Relaxed structures: amorphous Sb35Si14In7Se44

A learned potential made each cell by melting and quenching, and DFT then relaxed it at 0 K.

A cell of the glass, with its volume free (7 In, 35 Sb, 44 Se and 14 Si atoms), relaxed in r2SCAN+rVV10:
100
Lattice="14.5102 0 0 0 14.5102 0 0 0 14.5102" pbc="T T T"
Sb 8.575 1.114 0.282
Sb 3.386 13.225 0.406
Se 13.402 11.323 0.482
Sb 5.916 11.859 0.505
Sb 7.528 6.234 0.597
Se 11.379 8.498 0.633
Sb 3.716 8.696 0.798
Si 13.624 9.063 0.776
In 1.747 6.651 1.001
Sb 1.895 2.404 1.731
Sb 6.586 2.627 1.667
Se 5.163 6.519 1.856
Se 10.402 4.516 1.98
Sb 0.109 4.609 2.26
Sb 9.118 13.74 2.329
Se 5.022 0.743 2.519
Sb 11.581 2.229 2.658
Se 8.471 7.641 2.672
Se 0.056 8.607 2.774
Se 2.524 12.762 2.916
Sb 6.435 13.129 3.025
Se 13.222 14.005 3.333
Si 6.384 7.564 3.537
In 1.14 0.509 3.681
Se 5.567 9.68 3.797
Se 7.757 2.998 3.95
Sb 11.421 5.922 3.901
Se 4.045 3.618 3.989
In 1.465 10.591 4.009
Se 11.594 10.941 4.275
Sb 9.506 1.142 4.432
Se 2.635 6.863 4.554
Sb 12.878 3.609 4.871
Si 12.728 12.741 5.167
Si 4.121 5.433 5.372
Se 6.264 6.323 5.48
In 3.265 9.181 5.65
Se 9.22 8.559 5.784
In 7.144 10.099 5.875
Si 3.595 2.555 5.976
Se 0.187 11.892 6.023
Se 1.64 1.432 6.114
Si 10.302 10.527 6.095
Se 13.548 7.463 6.151
Se 8.661 12.163 6.179
Se 3.702 12.553 6.263
Sb 9.706 5.203 6.371
Se 5.458 1.292 6.471
Se 10.971 3.009 6.643
Se 11.808 14.131 6.653
Se 3.621 4.418 7.359
In 13.898 9.751 7.489
Se 5.34 9.361 7.609
Si 4.366 14.247 7.704
Si 12.99 6.567 8.147
Se 1.936 8.836 8.105
Se 11.405 10.48 8.108
Si 4.39 11.418 8.115
Se 8.621 0.631 8.31
Se 13.865 4.469 8.301
Sb 7.59 4.112 8.386
Se 10.72 6.567 8.411
In 10.25 13.088 8.638
Se 5.889 12.978 8.905
Se 2.759 0.565 9.104
Si 2.677 10.564 9.481
Se 0.658 11.641 9.686
Sb 9.989 3.647 9.875
Sb 6.432 6.312 9.874
Se 13.679 7.884 9.858
Se 8.661 11.487 10.225
Sb 5.902 2.405 10.579
Si 13.816 4.491 10.592
Sb 8.592 1.264 10.801
Se 13.104 2.344 11.025
Se 1.517 5.039 10.954
Se 11.458 13.717 10.975
Sb 8.711 7.632 11.062
Sb 3.439 13.559 11.115
Sb 4.27 10.457 11.63
Si 10.362 11.845 11.616
Se 11.873 10.088 11.732
Sb 12.54 6.416 11.946
Sb 0.708 12.92 11.96
Sb 6.515 4.646 12.216
Sb 9.475 5.107 12.279
Se 1.705 1.848 12.418
Sb 4.492 7.747 12.706
Sb 4.785 0.929 12.909
Si 1.475 4.057 12.986
Sb 7.096 13.765 13.144
Sb 7.197 8.559 13.393
Se 0.19 7.976 13.543
Sb 2.185 10.965 13.533
Sb 12.436 1.985 13.569
Si 11.552 10.447 13.94
Se 9.77 11.844 13.875
Sb 13.584 4.499 14.117
Se 3.256 4.77 14.113
Sb 0.475 0.725 14.406

A cell of the glass, with its volume free (7 In, 35 Sb, 44 Se and 14 Si atoms), relaxed in r2SCAN+rVV10:
100
Lattice="14.4529 0 0 0 14.4529 0 0 0 14.4529" pbc="T T T"
Se 6.048 7.071 0.23
Se 13.142 10.479 0.236
Sb 11.242 12.332 0.237
Sb 8.392 14.448 0.171
Sb 12.464 4.309 0.748
Sb 8.877 10.739 0.669
Si 5.135 1.82 0.909
Se 1.964 8.391 1.039
Se 6.528 3.606 1.053
Se 5.14 10.535 1.5
Se 12.034 1.928 1.725
Sb 12.275 8 1.831
Se 6.238 14.449 1.766
Si 2.989 4.346 1.978
Se 1.77 11.978 2.037
Se 3.253 2.039 2.174
Sb 9.522 2.152 2.295
Si 3.011 10.063 2.251
Si 14.117 11.057 2.261
Se 0.911 4.849 2.633
Sb 9.37 5.164 2.683
Sb 9.62 8.735 2.701
Se 12.896 12.921 2.794
Se 4.419 5.566 3.23
Sb 12.101 5.495 3.414
Se 13.945 9.353 3.705
In 2.247 6.951 3.779
Sb 9.945 11.264 4.052
Sb 7.103 11.788 4.179
Se 0.516 0.743 4.416
Se 3.249 9.351 4.366
Se 6.634 7.758 4.641
In 10.226 0.91 4.827
Sb 6.971 3.361 4.822
Si 13.604 13.413 4.915
Se 3.96 13.647 4.914
Se 7.773 14.001 5.619
Sb 8.156 5.899 5.653
Si 1.889 13.936 5.772
Sb 4.274 3.234 5.859
Se 0.588 6.48 5.868
Sb 10.959 7.426 5.967
Se 0.632 12.027 5.955
Sb 10.846 3.366 6.158
Se 11.809 13.703 6.226
In 0.906 3.21 6.271
Sb 6.61 9.756 6.324
Sb 9.418 10.592 6.774
Sb 4.718 0.609 7.019
Sb 8.245 2.566 7.291
Se 3.991 6.925 7.345
Sb 12.003 9.732 7.48
Si 8.357 12.857 7.595
Se 2.18 0.492 7.787
Si 1.723 6.54 7.794
Sb 12.695 2.262 8.032
Sb 4.727 4.507 8.411
Sb 7.67 5.137 8.434
Se 6.381 12.195 8.45
Sb 10.657 6.335 8.56
Se 3.342 10.54 8.813
Sb 13.262 4.937 8.855
Se 0.558 8.171 8.927
Se 1.702 4.625 8.998
Se 9.564 13.905 9.217
In 4.763 8.495 9.464
Se 7.276 8.001 9.725
Se 5.826 1.688 9.881
In 10.194 2.353 9.865
Se 13.806 13.372 9.85
Sb 11.41 8.637 10.109
Sb 8.869 9.996 10.484
In 7.123 13.864 10.461
Se 1.363 1.882 10.887
Si 2.849 10.964 10.957
Si 1.186 7.957 11.107
Se 3.11 13.24 11.082
Si 1.024 14.134 11.243
Se 3.313 7.052 11.281
Sb 12.789 4.926 11.684
Se 6.143 4.664 11.939
Se 0.937 10.115 11.889
Si 12.754 13.752 11.856
Si 6.252 2.377 11.99
Se 11.009 12.303 12.084
Se 11.939 1.415 12.254
Se 4.621 10.292 12.323
Se 8.408 1.78 12.52
Se 14.42 6.79 12.638
Sb 14.224 2.691 12.855
Sb 7.279 12.412 12.915
Sb 8.521 8.769 13.087
Se 4.559 1.402 13.189
Se 0.105 13.556 13.269
Sb 10.963 7.398 13.477
In 3.86 8.083 13.75
Se 3.132 4.804 14.149
Si 5.413 5.014 14.077
Sb 4.678 12.395 14.122
Sb 9.793 4.912 14.264

A cell of the glass, with its volume free (7 In, 35 Sb, 44 Se and 14 Si atoms), relaxed in r2SCAN+rVV10:
100
Lattice="14.4622 0 0 0 14.4622 0 0 0 14.4622" pbc="T T T"
Sb 3.579 5.476 0.039
Se 5.639 2.899 0.269
Se 7.894 9.434 0.305
Se 8.38 0.281 0.626
Se 1.996 7.446 0.586
Sb 1.11 14.029 0.747
In 3.686 12.802 0.799
Sb 12.998 10.036 1.159
Sb 11.13 12.198 1.183
Sb 12.98 1.631 1.413
Sb 11.756 4.313 1.434
Se 3.668 10.35 1.722
In 10.008 7.817 1.815
Sb 0.025 5.055 2.091
Se 7.948 6.262 2.316
Sb 7.385 11.038 2.313
Se 5.304 14.159 2.448
Se 3.645 4.865 2.599
Sb 2.305 1.501 2.682
Sb 2.87 7.343 3.111
Sb 10.108 10.37 3.238
Sb 12.068 14.034 3.237
Sb 0.193 12.689 3.253
Sb 14.351 2.679 3.681
Se 9.434 2.993 3.771
Si 4.245 10.833 3.833
Si 9.133 5.295 3.943
Se 11.167 6.344 4.127
In 13.351 9.602 4.242
Si 4.303 13.154 4.182
Sb 0.297 6.859 4.325
Se 6.198 9.742 4.288
Se 5.761 2.524 4.684
Sb 2.032 14.225 4.962
Se 2.398 10.159 5.114
Si 7.875 3.048 5.417
Se 4.263 6.932 5.878
Se 7.955 5.277 5.965
Se 5.836 13.297 5.97
Se 8.829 8.968 6.066
Se 10.366 12.425 6.354
Si 5.905 1.115 6.47
Se 12.202 1.03 6.736
In 10.654 7.138 6.701
Si 3.341 8.863 6.746
Sb 3.177 4.721 6.836
Se 14.138 12.265 6.773
Sb 14.199 4.41 6.874
Se 8.096 1.521 7.107
Se 12.312 9.176 7.241
Si 10.29 10.263 7.191
Se 11.536 4.65 7.393
Si 12.24 13.313 7.403
Sb 0.111 1.62 7.722
Se 5.006 10.096 7.698
Se 4.337 1.542 8.007
In 3.922 12.745 8.045
Se 1.73 8.509 8.288
Sb 5.575 4.186 8.358
Sb 1.225 11.829 8.948
Sb 1.408 5.561 8.989
Se 5.946 6.848 9.142
Se 9.523 6.872 9.323
Se 9.242 10.394 9.265
Si 11.165 5.304 9.601
Sb 9.391 12.949 9.725
Se 12.022 13.113 9.662
Se 5.963 13.003 9.784
In 4.025 8.886 9.916
Se 10.276 3.334 10.368
Sb 13.774 1.848 10.469
Se 12.964 6.29 10.453
Sb 1.847 3.191 10.848
In 11.112 8.549 10.789
Sb 13.533 10.144 10.814
Se 5.297 3.789 10.941
Sb 0.815 13.917 11.051
Sb 3.412 0.749 11.204
Si 5.422 6.059 11.203
Se 6.38 9.798 11.331
Se 3.006 11.035 11.275
Si 5.166 11.778 11.497
Se 3.395 6.985 11.698
Se 7.637 1.185 11.778
Se 9.351 12.298 12.263
Si 10.656 3.184 12.632
Sb 14.352 8.101 12.703
Se 11.262 0.949 12.842
Sb 13.489 12.256 12.762
Se 6.91 6.529 12.869
Si 9.175 14.443 12.977
Se 12.328 4.537 13.327
Se 5.588 12.822 13.432
Sb 5.649 8.692 13.615
Sb 1.415 3.611 13.724
Sb 11.599 8.311 13.807
Si 7.524 2.081 13.893
Sb 3.329 1.489 14.045
Se 8.947 3.875 13.968
Sb 0.891 10.485 14.025

A cell of the glass, with its volume free (7 In, 35 Sb, 44 Se and 14 Si atoms), relaxed in r2SCAN+rVV10:
100
Lattice="14.4418 0 0 0 14.4418 0 0 0 14.4418" pbc="T T T"
Sb 7.857 4.789 0.057
Se 5.718 0.319 0.331
Sb 10.278 9.678 0.445
Si 0.557 10.044 0.362
Se 13.419 0.969 0.731
Se 10.834 5.852 0.655
Se 14.142 7.999 0.65
Si 8.682 11.746 0.691
Si 3.616 1.144 0.821
Se 2.783 10.156 1.061
Se 14.14 4.428 1.351
Se 13.809 11.666 1.448
Se 3.127 6.529 1.453
Sb 6.681 7.047 1.499
Se 6.665 11.188 1.587
Se 3.742 3.195 1.715
Se 9.59 13.507 1.84
Se 2.322 14.045 1.922
Si 12.123 4.851 2.247
Sb 9.19 8.057 2.554
Si 2.7 8.465 2.581
Se 11.144 2.885 2.862
Sb 7.458 1.723 3.433
In 13.377 1.606 3.452
In 1.601 4.882 3.522
In 11.8 10.315 3.586
Se 12.091 6.506 3.843
Sb 7.45 10.003 3.791
Sb 6.951 5.453 3.903
Se 0.892 8.382 4.002
Sb 5.033 3.185 4.13
Se 4.289 8.873 4.21
Sb 6.668 13.512 4.424
Se 11.917 14.086 4.641
Sb 9.25 12.027 4.769
Sb 3.383 0.776 4.88
Sb 0.034 12.992 4.877
Se 2.916 12.424 5.18
Sb 9.783 4.602 5.262
Sb 0.943 2.22 5.488
Si 2.561 8.297 5.615
Sb 13.714 5.758 5.795
Se 13.518 10.791 5.849
Sb 6.737 7.398 6.05
Sb 8.396 2.219 6.136
Sb 10.691 8.521 6.163
Se 2.704 6.251 6.533
Sb 12.141 3.546 6.677
Se 6.121 3.253 7
Sb 5.975 11.166 7.218
Si 3.435 11.631 7.241
Sb 6.767 13.933 7.25
Sb 0.308 0.063 7.301
Sb 11.932 0.217 7.307
Sb 9.087 6.435 7.336
Sb 9.344 10.721 7.413
Se 2.244 9.654 7.48
Sb 4.453 1.212 7.563
Sb 13.031 7.859 7.777
In 11.937 11.807 7.869
In 4.771 6.883 8.122
Se 0.824 4.242 8.977
Se 2.869 12.866 9.108
Si 11.693 4.049 9.224
Se 9.69 2.88 9.556
Sb 11.286 6.634 9.732
Se 13.492 10.573 9.656
Se 6.271 11.041 9.83
Se 4.209 4.744 9.892
Se 9.365 13.669 10.016
Sb 3.869 8.808 10.121
Se 1.574 7.582 10.341
Se 7.44 5.956 10.351
Se 12.641 0.623 10.481
Si 2.024 5.36 10.524
Si 4.736 12.604 10.47
Si 10.444 1.123 10.849
Se 5.667 0.245 10.86
Sb 13.569 3.132 10.861
Se 9.748 10.04 10.897
Si 5.57 5.626 11.588
Se 13.028 6.956 11.684
Si 9.739 12.206 11.754
Sb 12.73 9.705 11.965
Sb 9.182 6.239 12.299
Se 4.832 7.649 12.373
Se 0.781 10.522 12.591
Se 4.029 12.125 12.589
Se 1.729 4.829 12.74
Se 11.696 12.474 12.834
Si 4.597 14.333 12.841
Se 9.836 1.835 12.911
Sb 8.311 8.963 12.882
Se 2.791 1.294 13.102
Se 7.919 12.512 13.078
Se 5.655 4.067 13.177
In 12.535 4.615 13.342
Sb 1.997 7.361 13.553
In 11.041 0.062 14.385
Sb 0.62 13.513 14.429

A cell of the glass, with its volume free (7 In, 35 Sb, 44 Se and 14 Si atoms), relaxed in r2SCAN+rVV10:
100
Lattice="14.5122 0 0 0 14.5122 0 0 0 14.5122" pbc="T T T"
Si 1.701 1.754 0.096
Si 8.451 10.334 0.304
Se 3.812 0.995 0.408
Se 1.248 3.907 0.625
Se 0.751 10.347 0.893
Se 7.013 12.079 0.887
Se 7.131 8.587 1.049
Sb 8.191 2.312 1.051
Se 5.245 5.239 1.107
Sb 2.923 8.893 1.051
Se 0.351 0.386 1.335
Si 10.528 10.312 1.462
Sb 12.265 4.183 2.19
Se 8.652 4.881 2.167
Se 10.936 12.448 2.178
Si 6.345 10.326 2.314
In 2.982 4.873 2.367
Sb 13.096 6.967 2.568
Se 4.171 10.316 2.883
Sb 10.247 1.476 3.02
Si 6.522 5.027 2.992
Sb 14.462 2.317 3.153
Sb 1.846 7.356 3.225
In 8.581 12.722 3.215
Sb 10.697 8.538 3.412
Sb 12.874 10.417 4.061
Sb 3.967 13.851 4.148
Se 6.08 3.237 4.334
Se 7.386 10.701 4.271
Se 8.28 0.448 4.366
Sb 10.421 3.973 4.387
Sb 6.508 7.202 4.406
Sb 1.735 11.977 4.429
Sb 12.785 0.451 4.639
Sb 3.704 4.035 5.011
Sb 3.861 7 5.347
Sb 13.017 6.557 5.395
Sb 0.313 4.335 5.612
Sb 2.447 1.228 5.74
Sb 0.142 8.863 5.796
Sb 12.539 2.715 6.379
Sb 0.416 13.72 6.351
Sb 12.208 11.887 6.493
Sb 5.061 12.792 6.637
Se 9.551 11.816 6.658
Sb 3.001 10.744 6.751
Sb 7.296 6.534 7.177
Se 10.328 7.838 7.191
Se 8.603 4.235 7.26
Se 7.004 9.673 7.459
Sb 10.882 5.361 7.849
Se 10.176 0.878 7.924
Sb 1.319 5.698 7.949
Se 5.898 1.723 8.136
Sb 3.661 0.296 8.166
Sb 13.355 9.867 8.196
Si 9.576 13.241 8.441
In 5.044 5.209 8.575
Sb 0.957 11.848 8.567
Sb 14.097 1.329 8.974
Se 2.751 3.703 9.008
Sb 9.125 9.367 8.959
Se 3.602 7.609 9.334
Se 13.803 6.021 9.399
Si 11.745 0.365 9.526
In 5.828 9.028 9.7
Se 7.644 13.081 9.656
Se 11.346 12.643 9.813
Si 6.72 0.676 10.015
Se 4.63 11.337 10.107
Se 7.927 7.564 10.339
In 13.093 3.677 10.547
Se 10.424 4.827 10.476
Se 8.08 2.363 10.679
Sb 1.189 14.028 10.9
Se 5.668 5.271 11.248
Se 11.834 8.29 11.153
Se 5.127 0.115 11.543
Si 4.046 6.852 11.469
Se 11.518 1.25 11.653
Se 1.472 9.681 11.661
In 3.102 3.709 11.792
Si 3.636 10.392 11.872
Si 11.368 6.21 12.069
Si 9.325 1.561 12.431
Se 0.967 1.914 12.405
Se 2.25 6.074 12.55
Se 5.029 8.657 12.575
Se 8.837 10.372 12.576
Se 14.203 12.806 12.717
Se 13.11 5.01 12.907
Si 10.59 8.921 12.957
Sb 5.215 2.255 13.113
Si 1.246 11.248 13.351
Se 3.422 11.974 13.503
Se 9.616 3.441 13.707
Se 9.91 6.865 13.715
Se 8.602 0.013 13.812
In 12.538 2.341 14.258
Se 12.09 9.903 14.344

A cell of the glass, with its volume free (7 In, 35 Sb, 44 Se and 14 Si atoms), relaxed in r2SCAN+rVV10:
100
Lattice="14.7266 0 0 0 14.7266 0 0 0 14.7266" pbc="T T T"
Sb 13.435 10.857 0.212
Sb 6.809 10.922 0.323
Se 11.4 1.872 0.36
Sb 9.468 7.135 0.607
Se 4.694 14.081 0.669
Sb 8.015 1.656 1.053
Se 5.685 2.99 1.052
Sb 6.816 6.354 1.182
Sb 12.74 14.596 1.173
Sb 10.02 13.344 1.46
Se 12.623 5.354 1.563
Sb 5.535 8.825 1.854
Sb 11.126 10.674 1.913
Se 0.659 7.77 2.375
Se 1.204 4.067 2.66
Sb 6.194 14.634 2.711
In 11.747 3.144 2.772
Sb 7.657 12.165 2.777
Si 14.387 5.754 2.878
Sb 10.319 7.671 3.295
Sb 8.958 2.837 3.549
Sb 13.694 1.166 3.57
Se 0.207 11.096 3.79
Se 4.035 11.706 3.892
Sb 9.909 0.165 4.106
Si 0.273 8.891 4.341
Sb 7.952 8.935 4.441
Se 4.165 5.346 4.489
Sb 8.308 6.035 4.524
Si 2.186 4.252 4.706
Si 2.19 11.096 5.004
Si 13.804 5.897 5.121
Se 2.393 2.038 5.321
Se 13.203 8.089 5.536
Sb 11.871 12.301 5.629
Se 12.254 4.357 5.671
Se 2.131 8.885 5.666
Se 8.131 13.854 5.656
Sb 12.129 0.436 5.855
Sb 4.213 13.599 5.949
Se 5.946 2.486 6.033
Se 0.944 5.341 6.323
In 10.142 5.62 6.684
Se 2.005 12.55 6.75
Sb 9.311 9.383 6.917
Sb 4.155 6.175 6.989
Si 3.874 2.297 7.06
Sb 9.523 12.274 7.299
Se 6.734 5.936 7.392
Sb 5.003 9.645 7.367
Se 5.919 12.086 7.362
Se 9.202 3.185 7.589
Si 6.968 3.682 7.687
Se 13.205 11.44 7.681
Se 3.361 4.114 8.339
Se 3.828 0.491 8.38
In 6.952 0.442 8.499
Se 14.536 14.69 8.754
Sb 7.282 8.999 8.988
Se 12.623 3.041 9.16
Se 10.634 6.311 9.276
Si 13.06 13.004 9.339
Se 14.405 6.276 9.383
Se 11.071 14.197 9.542
Sb 3.034 9.872 9.553
Se 6.407 3.199 9.825
Si 12.535 5.186 9.965
In 6.569 11.527 10.081
In 8.878 4.193 10.207
Sb 13.761 8.799 10.154
Sb 4.1 7.281 10.407
Se 10.027 10.793 10.579
Se 1.516 2.66 10.781
Si 0.273 0.735 10.858
Se 13.941 11.884 11.079
Si 9.758 12.965 11.069
Se 7.598 13.684 11.134
Se 4.214 11.43 11.207
Si 12.039 2.616 11.341
Se 9.819 2.154 11.6
Se 1.697 14.108 12.011
Se 8.445 6.037 12.076
Sb 1.879 6.278 12.058
Se 12.048 8.198 12.054
Se 12.409 4.715 12.24
Se 13.259 0.957 12.305
Se 4.904 1.347 12.324
Sb 1.031 9.01 12.279
Si 2.63 1.435 12.361
Sb 5.677 8.456 12.464
In 11.829 11.095 12.605
Se 10.589 13.441 13.12
Sb 6.014 5.686 13.171
In 9.526 4.109 13.909
Sb 13.704 8.107 14.146
Se 3.054 6.284 14.431
Sb 3.601 8.815 14.424
Se 2.327 2.236 14.488
Sb 9.435 9.878 14.463
Si 4.49 1.473 14.589
